Relaxed structures from a DFT study of the aqueous cleavage of the Si-N bond of Si(NHSiH3)2F-NHSiH3 (a cluster model of silicon nitride) by water (helped by H2SO4); 3 further explicit waters, its parts already together

They can include metastable forms and fragments. Learned potentials proposed many of the starting structures.

The reactants' complex (1 F, 22 H, 3 N, 8 O, 1 S and 4 Si atoms, singlet), relaxed in B3LYP-D4 in a continuum of water:
39
pbc="F F F"
F -2.691 -0.643 0.5
Si -1.625 -0.649 -0.71
N -1.146 1.091 -0.769
Si -2.176 2.226 -1.759
N -2.474 -1.096 -2.098
Si -1.827 -1.648 -3.623
N -0.231 -1.53 -0.416
Si -0.009 -3.255 -0.325
O 3.108 1.522 3.289
O 2.12 2.096 0.808
S 2.446 1.201 -0.348
O 3.815 1.436 -0.81
O 2.29 -0.227 0.112
O 1.463 1.434 -1.44
O -0.401 1.858 1.807
O 2.187 -0.785 2.593
O -0.295 -0.521 3.114
H -0.14 1.183 -1.114
H -3.581 1.948 -1.408
H -1.878 1.933 -3.172
H -1.759 3.585 -1.366
H -3.494 -1.037 -2.047
H -0.45 -1.118 -3.746
H -1.779 -3.13 -3.701
H -2.685 -1.135 -4.716
H 0.628 -0.995 -0.199
H -1.326 -3.887 -0.572
H 0.495 -3.645 1.015
H 0.964 -3.716 -1.345
H 2.869 1.869 2.393
H 4.072 1.599 3.353
H 2.605 0.047 3.013
H -1.062 1.452 0.218
H 0.535 2.023 1.521
H -0.705 2.671 2.237
H 2.248 -0.595 1.581
H 1.18 -0.747 2.825
H -0.845 -1.164 2.64
H -0.449 0.349 2.665

The products' complex (1 F, 22 H, 3 N, 8 O, 1 S and 4 Si atoms, singlet), relaxed in B3LYP-D4 in a continuum of water:
39
pbc="F F F"
F -0.823 1.433 -1.036
Si 0.817 1.396 -1.026
N 0.736 0.234 -2.558
Si 2.24 -0.633 -3.073
N 0.748 2.505 0.564
Si 0.121 4.195 0.387
N 0.169 -1.92 2.084
Si -1.094 -2.928 2.931
O 1.63 0.19 -0.252
O -2.098 -2.462 0.066
S -1.153 -2.741 -1.06
O -1.25 -1.642 -2.063
O 0.233 -2.774 -0.499
O -1.478 -4.035 -1.689
O -0.758 0.759 2.258
O -2.769 0.083 0.608
O 1.559 2.644 -1.807
H 0.004 -0.494 -2.341
H 2.064 -0.973 -4.501
H 3.376 0.294 -2.899
H 2.382 -1.847 -2.255
H 1.691 2.559 0.971
H -0.916 4.206 -0.659
H -0.451 4.578 1.697
H 1.268 5.054 0.043
H 1.107 -2.049 2.483
H -2.371 -2.204 2.86
H -1.109 -4.253 2.29
H -0.62 -3.022 4.329
H 1.897 0.281 0.673
H -2.431 0.595 -0.145
H 0.233 -2.177 1.055
H 0.341 0.748 -3.356
H 0.184 1.98 1.271
H -1.067 1.025 3.137
H -1.577 0.551 1.729
H -2.53 -0.857 0.388
H 1.75 2.598 -2.755
H -0.058 -0.9 2.153

An intermediate (1 F, 22 H, 3 N, 8 O, 1 S and 4 Si atoms, singlet), relaxed in B3LYP-D4 in a continuum of water:
39
pbc="F F F"
F -0.804 -0.648 2.161
Si -0.18 -0.46 0.604
N -1.984 -0.39 -0.096
Si -2.859 -1.976 -0.176
N 1.616 -0.36 1.351
Si 2.629 -1.853 1.215
N -0.273 1.489 0.886
Si -0.724 2.114 2.518
O 2.453 2.07 -0.074
O 0.575 -0.139 -0.986
S 0.358 0.423 -2.409
O 1.201 1.615 -2.515
O 0.766 -0.64 -3.327
O -1.074 0.746 -2.541
O 0.625 -3.142 -2.111
O -2.028 2.87 -1.007
O -0.089 -2.141 0.385
H -1.949 0.019 -1.049
H -2.281 -2.776 -1.267
H -4.258 -1.615 -0.512
H -2.822 -2.632 1.141
H 2.126 0.431 0.92
H 2.703 -2.261 -0.196
H 2.078 -2.887 2.108
H 3.975 -1.451 1.69
H -0.915 1.947 0.206
H 0.23 1.579 3.508
H -0.605 3.588 2.442
H -2.121 1.729 2.793
H 2.137 2.029 -1.004
H 2.818 2.958 0.049
H -2.56 0.268 0.443
H 1.547 -0.114 2.347
H 0.651 1.881 0.622
H 1.525 -3.494 -2.041
H 0.723 -2.305 -2.617
H -1.643 3.729 -1.237
H 0.179 -2.468 -0.502
H -1.745 2.264 -1.723

An intermediate (1 F, 22 H, 3 N, 8 O, 1 S and 4 Si atoms, singlet), relaxed in B3LYP-D4 in a continuum of water:
39
pbc="F F F"
F 1.454 -2.097 -0.265
Si -0.075 -1.404 0.067
N 0.002 -0.433 -1.344
Si 1.257 -0.414 -2.532
N -0.816 -2.936 0.314
Si -2.469 -3.303 0.675
N 0.677 -0.68 1.624
Si 0.71 -1.786 3.062
O 2.972 0.895 0.785
O -3.398 0.717 1.556
S -2.222 0.768 0.705
O -1.685 -0.675 0.608
O -2.523 1.219 -0.659
O -1.133 1.573 1.317
O 0.95 3.482 -1.915
O -1.498 2.766 -2.675
O 1.068 2.659 0.45
H -1.864 2.252 -1.919
H 0.846 0.553 -3.582
H 1.476 -1.732 -3.181
H 2.567 0.034 -1.989
H -0.217 -3.74 0.135
H -2.904 -2.847 2.018
H -2.569 -4.789 0.655
H -3.431 -2.778 -0.326
H 1.635 -0.347 1.406
H -0.69 -2.046 3.438
H 1.434 -3.006 2.667
H 1.427 -1.055 4.127
H 3.696 1.193 1.359
H 3.391 0.633 -0.052
H 0.157 0.182 1.865
H -0.801 0.161 -1.547
H 1.591 3.055 -2.504
H 0.046 3.228 -2.26
H 1.811 1.982 0.562
H -2.098 3.519 -2.786
H 0.191 2.223 0.697
H 1.035 2.972 -0.554

An intermediate (1 F, 22 H, 3 N, 8 O, 1 S and 4 Si atoms, singlet), relaxed in B3LYP-D4 in a continuum of water:
39
pbc="F F F"
F 1.715 -1.407 -0.281
Si 0.037 -1.188 -0.219
N 0.182 -0.241 -1.796
Si 1.087 -1.048 -3.161
N -0.286 -2.854 -0.102
Si -1.829 -3.658 -0.081
N 0.254 -0.146 1.285
Si 0.108 -1.037 2.871
O 0.955 3.231 2.533
O -3.988 -0.107 0.031
S -2.653 0.352 -0.295
O -1.727 -0.902 -0.156
O -2.5 0.823 -1.673
O -2.128 1.333 0.678
O 2.629 1.384 1.165
O 1.511 2.129 -1.204
O -0.476 3.415 0.095
H 0.7 0.662 -1.592
H 0.509 -0.492 -4.4
H 0.855 -2.499 -3.054
H 2.507 -0.686 -3.009
H 0.531 -3.464 -0.1
H -2.631 -3.401 -1.301
H -2.645 -3.317 1.107
H -1.52 -5.111 -0.029
H 1.185 0.34 1.266
H 0.309 -0.023 3.923
H -1.245 -1.619 2.906
H 1.168 -2.06 2.873
H 1.644 2.614 2.217
H 0.416 3.392 1.73
H -0.464 0.606 1.279
H -0.752 0.078 -2.114
H 2.449 1.679 0.241
H 3.51 0.981 1.159
H 0.795 2.702 -0.822
H 1.891 2.623 -1.947
H -1.166 2.722 0.227
H -0.936 4.194 -0.251

An intermediate (1 F, 22 H, 3 N, 8 O, 1 S and 4 Si atoms, singlet), relaxed in B3LYP-D4 in a continuum of water:
39
pbc="F F F"
F -1.325 -1.157 0.753
Si -0.275 -0.509 -0.402
N -1.517 -0.347 -1.644
Si -1.309 0.077 -3.301
N -0.58 1.254 0.352
Si -2.142 2.053 -0.091
N 0.239 -2.318 -0.963
Si -0.742 -3.702 -0.328
O 2.234 2.625 2.041
O 0.933 0.135 -1.539
S 2.286 0.902 -1.396
O 3.143 0.05 -0.552
O 2.787 1.079 -2.742
O 1.966 2.17 -0.717
O 1.087 -0.755 0.881
O 1.13 0.444 3.165
O -1.657 -0.079 3.393
H 0.209 -2.326 -1.99
H -0.396 -0.841 -4.04
H -0.794 1.455 -3.49
H -2.647 -0.008 -3.947
H -0.52 1.23 1.377
H -2.065 2.544 -1.476
H -3.26 1.129 0.161
H -2.241 3.209 0.834
H 1.229 -2.486 -0.739
H -0.251 -4.912 -1.024
H -2.154 -3.45 -0.665
H -0.494 -3.803 1.121
H 3.16 2.795 2.269
H 2.232 2.459 1.073
H -2.411 -0.785 -1.426
H 0.205 1.864 0.067
H 1.053 -0.348 1.815
H 2.003 -0.58 0.531
H 1.578 1.277 2.849
H 1.734 0.033 3.803
H -0.711 0.162 3.447
H -1.719 -0.542 2.54

An intermediate (1 F, 22 H, 3 N, 8 O, 1 S and 4 Si atoms, singlet), relaxed in B3LYP-D4 in a continuum of water:
39
pbc="F F F"
F 0.367 -1.059 1.459
Si 0.153 -0.063 0.114
N 2.09 0.15 0.102
Si 2.862 0.898 -1.338
N 0.359 -1.679 -0.978
Si -1.005 -2.864 -1.066
N -0.13 0.953 -1.308
Si -0.592 2.615 -1.307
O -2.363 -0.458 2.801
O -0.053 1.395 1.123
S 0.46 1.875 2.514
O 1.896 1.567 2.567
O 0.183 3.305 2.547
O -0.295 1.138 3.54
O -3.546 0.617 -1.142
O 2.817 -2.715 0.195
O -1.651 -0.482 0.311
H 2.304 0.7 0.956
H 2.533 2.331 -1.397
H 4.324 0.735 -1.141
H 2.449 0.15 -2.54
H 0.631 -1.429 -1.937
H -2.124 -2.248 -1.8
H -1.354 -3.293 0.298
H -0.473 -4.013 -1.836
H -0.297 0.492 -2.201
H 0.44 3.521 -0.75
H -1.866 2.909 -0.594
H -0.797 2.992 -2.733
H -1.66 0.151 3.142
H -3.2 0.01 2.945
H 2.525 -0.771 0.282
H 1.186 -2.188 -0.609
H -4.377 0.137 -1.001
H -3.74 1.533 -0.884
H 2.767 -3.254 0.999
H 3.5 -3.134 -0.351
H -2.335 -0.006 -0.249
H -1.989 -0.516 1.269

An intermediate (1 F, 22 H, 3 N, 8 O, 1 S and 4 Si atoms, singlet), relaxed in B3LYP-D4 in a continuum of water:
39
pbc="F F F"
F 1.826 1.779 -0.486
Si 0.322 1.276 0.157
N -1.351 0.599 0.932
Si -1.566 0.783 2.724
N 0.105 0.133 -1.275
Si 1.174 0.324 -2.735
N -0.308 2.858 0.02
Si 0.543 4.275 -0.528
O 2.712 -2.599 -0.007
O 0.108 -2.603 -0.78
S -1.027 -3.103 0.062
O -1.581 -4.341 -0.486
O -2.062 -2.031 0.126
O -0.511 -3.34 1.454
O 1.456 -1.949 2.127
O -2.623 -0.347 -1.985
O 1.085 0.595 1.49
H -2.138 1.052 0.449
H -0.911 -0.368 3.368
H -3.024 0.764 2.972
H -0.985 2.075 3.132
H -0.891 0.15 -1.605
H 2.536 -0.101 -2.374
H 0.587 -0.593 -3.736
H 1.089 1.72 -3.194
H -1.268 3.042 0.305
H 1.728 4.587 0.31
H -0.419 5.401 -0.421
H 0.988 4.166 -1.938
H 3.156 -3.461 -0.011
H 1.831 -2.744 -0.433
H -1.506 -0.41 0.704
H 0.195 -0.875 -0.972
H 2.106 -2.209 1.378
H 0.592 -2.505 1.899
H -2.554 -1.077 -1.327
H -2.67 -0.786 -2.847
H 2.018 0.849 1.576
H 1.238 -0.985 1.954

An intermediate (1 F, 22 H, 3 N, 8 O, 1 S and 4 Si atoms, singlet), relaxed in B3LYP-D4 in a continuum of water:
39
pbc="F F F"
F 1.381 0.782 -1.294
Si 0.526 -0.56 -0.707
N -1.05 0.194 -1.321
Si -1.531 -0.174 -3.037
N 1.339 -1.6 -1.798
Si 2.652 -1.169 -2.857
N -0.522 -2.098 0.009
Si 0.347 -3.197 1.166
O 2.221 1.939 1.566
O -2.032 1.977 1.856
S -2.263 0.581 2.258
O -2.567 -0.27 1.101
O -0.885 0.051 2.849
O -3.194 0.445 3.356
O -1.061 2.904 -0.608
O 0.839 -0.195 0.881
O 0.218 3.431 2.663
H -1.829 -0.027 -0.673
H -1.718 -1.634 -3.119
H -0.437 0.308 -3.897
H -2.791 0.558 -3.275
H 1.095 -2.588 -1.83
H 3.065 -2.424 -3.533
H 2.255 -0.185 -3.893
H 3.819 -0.624 -2.12
H -1.352 -1.717 0.495
H -0.259 -4.537 1.018
H 1.772 -3.222 0.79
H 0.134 -2.662 2.521
H 1.535 2.497 2.017
H 2.868 1.723 2.254
H -1.405 2.654 0.277
H -0.913 -2.651 -0.764
H -0.956 1.238 -1.208
H -0.174 3.257 -0.436
H 1.418 0.605 1.072
H -0.197 -0.047 2.117
H -0.604 2.929 2.474
H 0.254 3.504 3.628

An intermediate (1 F, 22 H, 3 N, 8 O, 1 S and 4 Si atoms, singlet), relaxed in B3LYP-D4 in a continuum of water:
39
pbc="F F F"
F 0.807 -0.441 1.092
Si -0.452 -0.674 -0.035
N -1.647 -0.862 -1.343
Si -1.543 -0.342 -2.977
N -1.064 1.127 0.486
Si -2.763 1.578 0.14
N 0.481 -2.391 -0.462
Si -0.463 -3.663 -1.313
O 2.05 2.383 1.943
O 0.608 0.091 -1.35
S 1.808 1.047 -1.391
O 2.984 0.353 -0.85
O 1.976 1.429 -2.785
O 1.446 2.224 -0.551
O -1.463 -1.445 1.119
O 3.806 0.545 1.756
O -0.076 1.686 3.279
H 1.318 -2.158 -1.008
H -0.469 -0.995 -3.771
H -1.376 1.125 -3.152
H -2.837 -0.709 -3.623
H -0.874 1.23 1.495
H -3.666 0.474 0.511
H -3.063 2.76 0.984
H -2.887 1.953 -1.28
H 0.846 -2.757 0.425
H -1.791 -3.798 -0.69
H 0.29 -4.93 -1.141
H -0.531 -3.329 -2.745
H 2.767 1.645 2.024
H 1.777 2.345 0.957
H -2.517 -1.319 -1.08
H -0.42 1.806 0.053
H 3.542 0.349 0.823
H -1.07 -1.493 2.001
H 1.241 2.11 2.494
H 3.608 -0.262 2.258
H 0.056 0.921 3.863
H -0.438 2.385 3.847

An intermediate (1 F, 22 H, 3 N, 8 O, 1 S and 4 Si atoms, singlet), relaxed in B3LYP-D4 in a continuum of water:
39
pbc="F F F"
F -0.912 2.419 0.429
Si -0.623 0.746 0.224
N -2.28 0.348 1.206
Si -3.56 1.616 1.244
N 1.129 1.121 -0.624
Si 1.592 2.849 -0.828
N -1.453 0.741 -1.345
Si -1.485 -0.425 -2.6
O 3.386 -0.82 0.26
O -0.195 -0.996 0.045
S -0.618 -2.411 0.507
O -0.067 -3.314 -0.506
O -2.075 -2.462 0.584
O 0.004 -2.635 1.828
O 1.909 -0.944 2.353
O 2.373 -2.535 -1.549
O 0.22 0.748 1.787
H -2.652 -0.534 0.823
H -4.798 0.959 1.722
H -3.764 2.154 -0.111
H -3.132 2.649 2.206
H 1.115 0.672 -1.547
H 0.59 3.504 -1.688
H 1.697 3.461 0.509
H 2.916 2.862 -1.494
H -1.866 1.636 -1.599
H -2.15 0.195 -3.778
H -2.23 -1.668 -2.269
H -0.122 -0.855 -3.028
H 4.343 -0.942 0.354
H 3.078 -1.491 -0.41
H -2.026 0.114 2.174
H 1.877 0.626 -0.117
H 2.565 -0.943 1.565
H 1.302 -1.735 2.215
H 1.509 -2.857 -1.199
H 2.897 -3.335 -1.705
H 0.277 1.616 2.21
H 1.23 -0.137 2.152
